Relaxed structures: Cd0.5Mg0.5Te/MgTe on Hg0.25Mg0.75Te(001)

Each layer is strained to the substrate's lattice, and an alloy is one quasirandom cell.

A superlattice of the two layers (Cd12Mg36Te48), relaxed in r2SCAN:
96
Lattice="9.1542 0 0 0 9.1542 0 0 0 38.7953" pbc="T T T"
Mg 4.583 0 0.775
Mg 4.584 4.579 0.783
Mg 9.147 4.576 0.796
Cd 9.144 9.147 0.785
Te 2.292 4.577 2.369
Te 6.862 4.613 2.392
Te 6.829 9.127 2.423
Te 2.319 9.153 2.4
Cd 6.855 2.301 4.037
Mg 6.86 6.861 4.044
Cd 2.295 2.296 4.051
Cd 2.3 6.856 4.056
Te 4.578 2.317 5.721
Te 9.149 2.293 5.694
Te 4.614 6.829 5.691
Te 9.124 6.865 5.663
Mg 4.581 4.583 7.336
Cd 9.14 4.589 7.35
Cd 4.588 9.141 7.329
Cd 9.148 9.147 7.337
Te 2.319 4.614 8.959
Te 6.826 4.579 8.988
Te 2.292 9.125 8.988
Te 6.866 9.151 9.017
Cd 2.302 2.302 10.601
Mg 6.86 2.296 10.587
Mg 2.296 6.86 10.609
Mg 6.855 6.856 10.598
Te 4.616 2.293 12.246
Te 9.123 2.321 12.214
Te 9.15 6.824 12.183
Te 4.578 6.864 12.216
Mg 4.587 4.587 13.835
Mg 9.147 4.582 13.844
Mg 4.583 9.147 13.821
Cd 9.14 9.141 13.823
Te 2.292 4.579 15.416
Te 6.865 4.616 15.446
Te 2.314 9.151 15.437
Te 6.832 9.121 15.469
Cd 2.29 2.294 17.09
Cd 6.862 2.299 17.08
Cd 2.295 6.859 17.102
Mg 6.868 6.861 17.101
Te 4.611 6.863 18.741
Te 9.128 6.865 18.734
Te 4.578 2.292 18.762
Te 9.152 2.29 18.754
Mg 0 4.583 20.34
Mg 4.578 4.584 20.346
Mg 0 9.148 20.337
Mg 4.579 9.149 20.34
Te 2.287 4.58 21.943
Te 6.868 4.578 21.947
Te 2.288 9.152 21.938
Te 6.867 9.153 21.943
Mg 2.288 2.288 23.541
Mg 6.867 2.288 23.546
Mg 2.288 6.866 23.547
Mg 6.867 6.866 23.548
Te 0.002 2.288 25.147
Te 4.576 2.288 25.146
Te 0.001 6.866 25.15
Te 4.577 6.866 25.149
Mg 4.577 4.576 26.75
Mg 0 0.001 26.751
Mg 4.577 0 26.75
Mg 0 4.576 26.75
Te 2.289 0 28.353
Te 6.866 0 28.353
Te 2.289 4.577 28.353
Te 6.866 4.577 28.353
Mg 2.288 2.288 29.955
Mg 6.866 2.288 29.955
Mg 2.288 6.866 29.955
Mg 6.866 6.866 29.956
Te 0 2.287 31.558
Te 4.577 2.286 31.555
Te 0 6.866 31.559
Te 4.577 6.867 31.557
Mg 0 0 33.163
Mg 4.576 0 33.161
Mg 0 4.576 33.16
Mg 4.576 4.576 33.154
Te 2.289 0.001 34.765
Te 6.865 0 34.762
Te 2.291 4.574 34.76
Te 6.862 4.575 34.756
Mg 2.295 2.29 36.369
Mg 6.858 2.29 36.362
Mg 2.296 6.863 36.361
Mg 6.857 6.863 36.358
Te 9.153 6.828 37.944
Te 4.58 2.291 37.976
Te 9.15 2.319 37.953
Te 4.578 6.865 37.971
